Relaxed structures from a DFT study of Tl on Si's site at the coherent twin boundary on (111) in SiC (F-43m)

They can include metastable forms and reference structures, such as a clean host or a free molecule. Learned potentials proposed many of the starting structures, and made any amorphous part.

A guest at one site (C168Si167Tl, charge -1), relaxed in r2SCAN:
336
Lattice="9.2414 -5.3355 0 0 10.671 0 0 0 35.2273" pbc="T T T"
C 4.622 -2.668 1.873
C 7.702 -2.668 1.874
C 0.001 0 1.874
C 3.081 0 1.874
C 6.162 0 1.873
C 1.541 2.668 1.874
C 4.621 2.667 1.873
C 7.702 2.668 1.874
C 0.001 5.336 1.873
C 3.081 5.335 1.873
C 6.162 5.335 1.874
C 1.541 8.003 1.874
Si 6.162 -3.557 2.504
Si 1.541 -0.89 2.504
Si 4.621 -0.89 2.503
Si 7.702 -0.889 2.503
Si 0.001 1.778 2.504
Si 3.081 1.778 2.504
Si 6.161 1.778 2.503
Si 1.541 4.446 2.503
Si 4.621 4.446 2.503
Si 7.702 4.446 2.504
Si 0.001 7.114 2.504
Si 3.081 7.114 2.503
C 6.162 -3.557 4.385
C 1.541 -0.89 4.386
C 4.622 -0.89 4.384
C 7.702 -0.889 4.384
C 0.001 1.778 4.386
C 3.081 1.778 4.385
C 6.161 1.778 4.384
C 1.541 4.446 4.384
C 4.621 4.446 4.384
C 7.702 4.446 4.386
C 0.001 7.114 4.385
C 3.082 7.114 4.384
Si 7.702 -4.447 5.017
Si 3.082 -1.779 5.017
Si 6.162 -1.778 5.016
Si 1.541 0.889 5.017
Si 4.621 0.888 5.016
Si 7.701 0.889 5.016
Si 0.001 3.557 5.017
Si 3.08 3.557 5.016
Si 6.161 3.557 5.017
Si 1.542 6.225 5.016
Si 4.621 6.224 5.016
Si 0.001 8.893 5.017
C 7.702 -4.447 6.896
C 3.083 -1.78 6.896
C 6.163 -1.778 6.894
C 1.54 0.889 6.896
C 4.621 0.887 6.894
C 7.7 0.89 6.894
C 0.001 3.559 6.896
C 3.079 3.558 6.894
C 6.16 3.556 6.896
C 1.542 6.226 6.894
C 4.621 6.223 6.894
C 0.001 8.893 6.896
Si 4.626 -2.671 7.531
Si 7.702 -2.668 7.534
Si 0.001 0 7.537
Si 3.081 0 7.534
Si 6.162 0 7.536
Si 1.541 2.667 7.534
Si 4.617 2.665 7.531
Si 7.702 2.668 7.534
Si 0.001 5.34 7.531
Si 3.081 5.335 7.536
Si 6.162 5.335 7.534
Si 1.541 8.003 7.534
C 4.632 -2.674 9.411
C 7.704 -2.667 9.418
C 0.001 0 9.422
C 3.08 -0.003 9.418
C 6.161 0 9.423
C 1.538 2.668 9.418
C 4.611 2.662 9.411
C 7.7 2.669 9.418
C 0.001 5.347 9.411
C 3.081 5.335 9.423
C 6.162 5.333 9.418
C 1.543 8.005 9.418
Si 3.094 -1.786 10.039
Si 6.148 3.549 10.039
Si 0.001 3.572 10.039
Si 7.702 -4.447 10.058
Si 6.166 -1.781 10.054
Si 1.54 0.889 10.058
Si 4.617 0.886 10.054
Si 7.701 0.894 10.054
Si 3.076 3.555 10.054
Si 1.541 6.23 10.054
Si 4.625 6.222 10.054
Si 0.001 8.893 10.058
C 7.704 -4.448 11.937
C 3.108 -1.795 11.9
C 6.17 -1.781 11.936
C 1.538 0.888 11.937
C 4.615 0.882 11.936
C 7.699 0.898 11.936
C 6.134 3.541 11.9
C 0 3.589 11.9
C 3.072 3.555 11.936
C 1.543 6.233 11.936
C 4.628 6.218 11.936
C 0 8.895 11.937
Si 1.577 -0.91 12.548
Si 0 1.82 12.548
Si 7.666 4.425 12.548
Si 6.168 -3.561 12.574
Si 4.629 -0.898 12.569
Si 7.705 -0.878 12.569
Si 3.074 1.774 12.574
Si 6.15 1.775 12.569
Si 4.613 4.438 12.569
Si 1.538 4.457 12.569
Si 0 7.122 12.574
Si 3.092 7.111 12.569
C 1.765 -1.019 14.364
C 0 2.037 14.364
C 7.477 4.317 14.364
C 6.171 -3.563 14.459
C 4.662 -0.902 14.458
C 7.692 -0.848 14.458
C 6.13 1.75 14.458
C 3.071 1.773 14.459
C 4.581 4.434 14.458
C 1.55 4.487 14.458
C 0 7.125 14.459
C 3.112 7.085 14.458
Si 4.634 -2.675 15.084
Si 7.699 -2.624 15.074
Tl 0.001 0 15.094
Si 3.12 -0.02 15.074
Si 6.161 0 15.085
Si 7.664 2.644 15.074
Si 1.543 2.712 15.074
Si 4.609 2.66 15.084
Si 0.001 5.35 15.084
Si 3.081 5.335 15.085
Si 6.122 5.315 15.074
Si 1.578 7.979 15.074
C 4.622 -2.669 16.98
C 7.702 -2.669 16.979
C 3.08 0 16.979
C 6.161 0 16.983
C 1.54 2.667 16.979
C 4.62 2.667 16.98
C 7.702 2.669 16.979
C 0 5.337 16.98
C 3.081 5.335 16.983
C 6.163 5.335 16.979
C 1.54 8.004 16.979
C 0 0 17.266
Si 3.079 -1.778 17.602
Si 6.163 -1.78 17.604
Si 4.619 0.888 17.604
Si 7.702 0.891 17.604
Si 0 3.555 17.602
Si 3.079 3.555 17.604
Si 6.163 3.558 17.602
Si 1.54 6.227 17.604
Si 4.623 6.224 17.604
Si 7.694 -4.442 17.654
Si 1.548 0.893 17.654
Si 0 8.884 17.654
C 7.679 -4.433 19.545
C 3.079 -1.778 19.501
C 6.158 -1.778 19.503
C 1.564 0.902 19.545
C 4.623 0.892 19.503
C 7.703 0.886 19.503
C 0 3.555 19.501
C 3.084 3.557 19.503
C 6.163 3.558 19.501
C 1.539 6.221 19.503
C 4.619 6.227 19.503
C 0 8.866 19.545
Si 6.151 -3.551 20.143
Si 1.541 -0.89 20.135
Si 4.619 -0.887 20.122
Si 7.701 -0.892 20.122
Si 0 1.779 20.135
Si 3.092 1.784 20.143
Si 6.164 1.779 20.122
Si 1.542 4.443 20.122
Si 4.623 4.448 20.122
Si 7.701 4.446 20.135
Si 0 7.101 20.143
Si 3.078 7.114 20.122
C 6.153 -3.552 22.033
C 1.542 -0.89 22.028
C 4.62 -0.888 22.019
C 7.701 -0.891 22.019
C 0.001 1.78 22.028
C 3.09 1.783 22.033
C 6.163 1.779 22.019
C 1.541 4.444 22.019
C 4.623 4.447 22.019
C 7.7 4.445 22.028
C 0.001 7.104 22.033
C 3.079 7.114 22.019
Si 4.616 -2.665 22.646
Si 7.699 -2.668 22.645
Si 0.001 0 22.644
Si 3.082 0.002 22.645
Si 6.161 0 22.639
Si 1.543 2.668 22.645
Si 4.626 2.671 22.646
Si 7.703 2.666 22.645
Si 0.001 5.329 22.646
Si 3.081 5.335 22.639
Si 6.16 5.337 22.645
Si 1.54 8.001 22.645
C 4.618 -2.666 24.537
C 7.701 -2.668 24.536
C 0.001 0 24.536
C 3.082 0 24.536
C 6.162 0 24.532
C 1.542 2.668 24.536
C 4.625 2.669 24.537
C 7.702 2.667 24.536
C 0.001 5.332 24.537
C 3.081 5.335 24.532
C 6.161 5.336 24.536
C 1.541 8.002 24.536
Si 7.701 -4.446 25.161
Si 3.08 -1.778 25.163
Si 6.16 -1.778 25.161
Si 1.541 0.889 25.162
Si 4.622 0.89 25.161
Si 7.702 0.888 25.161
Si 0.001 3.555 25.163
Si 3.082 3.557 25.161
Si 6.163 3.558 25.163
Si 1.541 6.223 25.161
Si 4.62 6.225 25.161
Si 0.001 8.892 25.161
C 7.702 -4.446 27.057
C 3.08 -1.778 27.058
C 6.161 -1.778 27.056
C 1.541 0.889 27.057
C 4.622 0.889 27.056
C 7.702 0.888 27.056
C 0.001 3.556 27.058
C 3.082 3.557 27.056
C 6.162 3.557 27.058
C 1.541 6.224 27.056
C 4.621 6.225 27.056
C 0.001 8.892 27.057
Si 4.621 -2.668 27.678
Si 7.702 -2.668 27.678
Si 0.001 0 27.678
Si 3.081 0 27.678
Si 6.162 0 27.678
Si 1.541 2.667 27.678
Si 4.622 2.668 27.678
Si 7.702 2.667 27.678
Si 0.001 5.335 27.678
Si 3.081 5.335 27.678
Si 6.162 5.336 27.678
Si 1.541 8.003 27.678
C 4.621 -2.668 29.566
C 7.702 -2.668 29.566
C 0.001 0 29.566
C 3.081 0 29.566
C 6.162 0 29.566
C 1.541 2.667 29.566
C 4.621 2.668 29.566
C 7.702 2.667 29.566
C 0.001 5.335 29.566
C 3.081 5.335 29.566
C 6.162 5.335 29.566
C 1.541 8.003 29.566
Si 6.162 -3.557 30.191
Si 1.541 -0.89 30.191
Si 4.621 -0.889 30.191
Si 7.702 -0.89 30.191
Si 0.001 1.778 30.191
Si 3.081 1.778 30.191
Si 6.162 1.778 30.191
Si 1.541 4.446 30.191
Si 4.621 4.446 30.191
Si 7.702 4.446 30.191
Si 0.001 7.114 30.191
Si 3.081 7.114 30.191
C 6.162 -3.557 32.078
C 1.541 -0.89 32.078
C 4.621 -0.89 32.078
C 7.702 -0.889 32.078
C 0.001 1.778 32.078
C 3.081 1.778 32.078
C 6.162 1.778 32.078
C 1.541 4.446 32.078
C 4.621 4.446 32.078
C 7.702 4.446 32.078
C 0.001 7.114 32.078
C 3.081 7.114 32.078
Si 7.702 -4.447 32.704
Si 3.081 -1.779 32.704
Si 6.162 -1.779 32.704
Si 1.541 0.889 32.704
Si 4.621 0.889 32.704
Si 7.702 0.889 32.704
Si 0.001 3.557 32.704
Si 3.081 3.557 32.704
Si 6.162 3.557 32.704
Si 1.541 6.225 32.704
Si 4.621 6.224 32.704
Si 0.001 8.892 32.704
C 7.702 -4.447 34.589
C 3.081 -1.779 34.589
C 6.162 -1.779 34.589
C 1.541 0.889 34.589
C 4.621 0.889 34.589
C 7.702 0.889 34.589
C 0.001 3.557 34.589
C 3.081 3.557 34.589
C 6.162 3.557 34.589
C 1.541 6.225 34.589
C 4.622 6.224 34.589
C 0.001 8.892 34.589
Si 4.622 -2.668 35.218
Si 7.702 -2.668 35.218
Si 0.001 0 35.218
Si 3.081 0 35.218
Si 6.162 0 35.218
Si 1.541 2.668 35.218
Si 4.621 2.667 35.218
Si 7.702 2.668 35.218
Si 0.001 5.335 35.218
Si 3.081 5.335 35.218
Si 6.162 5.335 35.218
Si 1.541 8.003 35.218

A guest at one site (C168Si167Tl, charge -1), relaxed in r2SCAN:
336
Lattice="9.2414 -5.3355 0 0 10.671 0 0 0 35.2273" pbc="T T T"
C 4.619 -2.667 1.881
C 7.701 -2.669 1.881
C 3.079 0.001 1.881
C 6.161 0 1.884
C 1.54 2.667 1.881
C 4.622 2.669 1.881
C 7.702 2.669 1.881
C 0 5.334 1.881
C 3.08 5.336 1.884
C 6.162 5.336 1.881
C 1.539 8.005 1.881
C 0 0 2.166
Si 6.163 -3.558 2.503
Si 4.618 -0.888 2.505
Si 7.701 -0.891 2.505
Si 3.079 1.778 2.503
Si 6.163 1.78 2.505
Si 1.54 4.444 2.505
Si 4.623 4.448 2.505
Si 0 7.116 2.503
Si 3.078 7.116 2.505
Si 1.547 -0.893 2.555
Si 0 1.787 2.555
Si 7.694 4.443 2.555
C 6.162 -3.557 4.402
C 1.563 -0.902 4.446
C 4.623 -0.892 4.404
C 7.702 -0.886 4.404
C 0 1.805 4.446
C 3.079 1.778 4.402
C 6.157 1.778 4.404
C 1.539 4.45 4.404
C 4.618 4.444 4.404
C 7.678 4.434 4.446
C 0 7.116 4.402
C 3.084 7.114 4.404
Si 7.701 -4.446 5.036
Si 3.091 -1.784 5.044
Si 6.164 -1.779 5.023
Si 1.54 0.89 5.036
Si 4.619 0.887 5.023
Si 7.7 0.892 5.023
Si 0 3.57 5.044
Si 3.077 3.557 5.023
Si 6.15 3.551 5.044
Si 1.541 6.228 5.023
Si 4.622 6.223 5.023
Si 0 8.893 5.036
C 7.699 -4.445 6.929
C 3.089 -1.783 6.933
C 6.163 -1.779 6.919
C 1.542 0.891 6.929
C 4.619 0.888 6.919
C 7.7 0.892 6.919
C 0 3.568 6.933
C 3.078 3.557 6.919
C 6.152 3.552 6.933
C 1.541 6.227 6.919
C 4.622 6.224 6.919
C 0 8.891 6.929
Si 7.702 -2.665 7.55
Si 0 0 7.55
Si 3.082 -0.002 7.55
Si 6.161 0 7.545
Si 1.539 2.67 7.55
Si 7.699 2.668 7.55
Si 3.08 5.336 7.545
Si 6.159 5.334 7.55
Si 1.542 8.004 7.55
Si 4.625 -2.67 7.551
Si 4.615 2.665 7.551
Si 0 5.342 7.551
C 4.624 -2.669 9.447
C 7.701 -2.666 9.447
C 0 0 9.446
C 3.081 0 9.447
C 6.161 0 9.443
C 1.54 2.669 9.447
C 4.617 2.666 9.447
C 7.7 2.668 9.447
C 0 5.34 9.447
C 3.08 5.336 9.443
C 6.16 5.335 9.447
C 1.541 8.004 9.447
Si 7.701 -4.446 10.065
Si 3.082 -1.779 10.065
Si 6.162 -1.778 10.066
Si 1.54 0.89 10.065
Si 4.62 0.889 10.066
Si 7.7 0.89 10.066
Si 0 3.559 10.065
Si 3.079 3.558 10.066
Si 6.159 3.557 10.065
Si 1.541 6.226 10.066
Si 4.621 6.224 10.066
Si 0 8.893 10.065
C 7.701 -4.446 11.955
C 3.081 -1.778 11.955
C 6.161 -1.778 11.955
C 1.54 0.89 11.955
C 4.621 0.889 11.955
C 7.7 0.89 11.955
C 0 3.558 11.955
C 3.08 3.558 11.955
C 6.16 3.557 11.955
C 1.54 6.225 11.955
C 4.62 6.225 11.955
C 0 8.893 11.955
Si 6.161 -3.557 12.579
Si 1.54 -0.889 12.578
Si 4.621 -0.889 12.579
Si 7.701 -0.889 12.579
Si 0 1.779 12.578
Si 3.08 1.779 12.579
Si 6.16 1.779 12.579
Si 1.54 4.447 12.579
Si 4.62 4.447 12.579
Si 7.701 4.447 12.578
Si 0 7.114 12.579
Si 3.08 7.114 12.579
C 6.161 -3.557 14.467
C 1.54 -0.889 14.467
C 4.62 -0.889 14.467
C 7.701 -0.889 14.467
C 0 1.779 14.467
C 3.08 1.779 14.467
C 6.161 1.779 14.467
C 1.54 4.447 14.467
C 4.62 4.447 14.467
C 7.701 4.447 14.467
C 0 7.114 14.467
C 3.08 7.115 14.467
Si 4.62 -2.667 15.092
Si 7.701 -2.667 15.092
Si 0 0 15.092
Si 3.08 0 15.092
Si 6.161 0 15.092
Si 1.54 2.668 15.092
Si 4.62 2.668 15.092
Si 7.701 2.668 15.092
Si 0 5.336 15.092
Si 3.08 5.336 15.092
Si 6.161 5.336 15.092
Si 1.54 8.004 15.092
C 4.62 -2.667 16.979
C 7.701 -2.667 16.979
C 0 0 16.979
C 3.08 0 16.979
C 6.161 0 16.979
C 1.54 2.668 16.979
C 4.62 2.668 16.979
C 7.701 2.668 16.979
C 0 5.336 16.979
C 3.08 5.336 16.979
C 6.161 5.336 16.979
C 1.54 8.004 16.979
Si 7.701 -4.446 17.605
Si 3.08 -1.778 17.606
Si 6.161 -1.778 17.606
Si 1.54 0.89 17.605
Si 4.62 0.89 17.606
Si 7.701 0.89 17.606
Si 0 3.557 17.606
Si 3.08 3.557 17.606
Si 6.161 3.557 17.606
Si 1.54 6.225 17.606
Si 4.62 6.225 17.606
Si 0 8.893 17.605
C 7.701 -4.446 19.49
C 3.08 -1.778 19.49
C 6.161 -1.778 19.49
C 1.54 0.89 19.49
C 4.62 0.89 19.49
C 7.701 0.89 19.49
C 0 3.557 19.49
C 3.08 3.557 19.49
C 6.161 3.557 19.49
C 1.54 6.225 19.49
C 4.62 6.225 19.49
C 0 8.893 19.49
Si 6.161 -3.557 20.119
Si 1.54 -0.889 20.119
Si 4.62 -0.889 20.119
Si 7.701 -0.889 20.119
Si 0 1.779 20.119
Si 3.08 1.779 20.119
Si 6.161 1.779 20.119
Si 1.54 4.447 20.119
Si 4.62 4.447 20.119
Si 7.701 4.447 20.119
Si 0 7.114 20.119
Si 3.08 7.114 20.119
C 6.161 -3.557 22.002
C 1.54 -0.889 22.002
C 4.62 -0.889 22.002
C 7.701 -0.889 22.002
C 0 1.779 22.002
C 3.08 1.779 22.002
C 6.161 1.779 22.002
C 1.54 4.447 22.002
C 4.62 4.447 22.002
C 7.701 4.447 22.002
C 0 7.114 22.002
C 3.08 7.114 22.002
Si 4.621 -2.667 22.632
Si 7.701 -2.668 22.632
Si 0 0 22.632
Si 3.08 0.001 22.632
Si 6.161 0 22.632
Si 1.54 2.668 22.632
Si 4.62 2.668 22.632
Si 7.701 2.668 22.632
Si 0 5.336 22.632
Si 3.08 5.336 22.632
Si 6.161 5.336 22.632
Si 1.54 8.003 22.632
C 4.62 -2.667 24.513
C 7.7 -2.668 24.512
C 0 0 24.513
C 3.08 0.001 24.512
C 6.161 0 24.513
C 1.541 2.668 24.512
C 4.621 2.668 24.513
C 7.702 2.668 24.512
C 0 5.336 24.513
C 3.08 5.336 24.513
C 6.161 5.336 24.512
C 1.54 8.003 24.512
Si 7.701 -4.446 25.15
Si 3.079 -1.778 25.148
Si 6.161 -1.778 25.15
Si 1.54 0.89 25.15
Si 4.621 0.89 25.15
Si 7.701 0.889 25.15
Si 0 3.556 25.148
Si 3.08 3.558 25.15
Si 6.162 3.558 25.148
Si 1.54 6.225 25.15
Si 4.62 6.225 25.15
Si 0 8.893 25.15
C 7.701 -4.446 27.035
C 3.078 -1.777 27.031
C 6.16 -1.778 27.036
C 1.54 0.889 27.035
C 4.621 0.89 27.036
C 7.701 0.889 27.036
C 0 3.554 27.031
C 3.081 3.558 27.036
C 6.163 3.559 27.031
C 1.54 6.224 27.036
C 4.62 6.225 27.036
C 0 8.893 27.035
Si 4.616 -2.665 27.663
Si 7.701 -2.668 27.667
Si 0 0 27.669
Si 3.08 0 27.667
Si 6.161 0 27.67
Si 1.54 2.668 27.667
Si 4.625 2.671 27.663
Si 7.701 2.669 27.667
Si 0 5.33 27.663
Si 3.08 5.336 27.67
Si 6.161 5.336 27.667
Si 1.54 8.004 27.667
C 4.61 -2.662 29.537
C 7.7 -2.669 29.544
C 0 0 29.548
C 3.08 0.002 29.544
C 6.161 0 29.55
C 1.542 2.666 29.544
C 4.631 2.674 29.537
C 7.703 2.668 29.544
C 0 5.324 29.537
C 3.08 5.336 29.55
C 6.162 5.338 29.544
C 1.538 8.003 29.544
Si 6.148 -3.549 30.167
Si 1.539 -0.888 30.186
Si 4.617 -0.886 30.183
Si 7.701 -0.894 30.183
Si 0 1.778 30.186
Si 3.094 1.786 30.167
Si 6.165 1.781 30.183
Si 1.541 4.442 30.183
Si 4.625 4.449 30.183
Si 7.702 4.447 30.186
Si 0 7.099 30.167
Si 3.076 7.116 30.183
C 6.133 -3.541 32.028
C 3.108 1.795 32.028
C 0 7.083 32.028
C 1.538 -0.888 32.066
C 4.614 -0.882 32.064
C 7.699 -0.898 32.064
C 0 1.776 32.066
C 6.17 1.781 32.064
C 1.543 4.438 32.064
C 7.703 4.448 32.066
C 4.627 4.453 32.064
C 3.071 7.117 32.064
Si 7.665 -4.425 32.676
Si 3.073 -1.774 32.702
Si 6.15 -1.775 32.697
Si 1.576 0.91 32.676
Si 4.629 0.898 32.697
Si 7.704 0.878 32.697
Si 0 3.549 32.702
Si 3.092 3.56 32.697
Si 6.168 3.561 32.702
Si 1.537 6.214 32.697
Si 4.612 6.233 32.697
Si 0 8.851 32.676
C 7.477 -4.316 34.492
C 1.765 1.019 34.492
C 0 8.634 34.492
C 3.07 -1.772 34.587
C 6.13 -1.749 34.586
C 7.692 0.848 34.586
C 4.661 0.902 34.586
C 0 3.546 34.587
C 3.111 3.586 34.586
C 6.171 3.563 34.587
C 1.55 6.184 34.586
C 4.58 6.238 34.586
Si 4.608 -2.66 35.212
Si 7.664 -2.644 35.203
Tl 0 0 35.222
Si 3.12 0.021 35.203
Si 6.161 0 35.213
Si 7.699 2.624 35.202
Si 1.577 2.692 35.203
Si 4.633 2.675 35.212
Si 0 5.321 35.212
Si 3.08 5.336 35.213
Si 6.122 5.356 35.202
Si 1.542 7.96 35.203
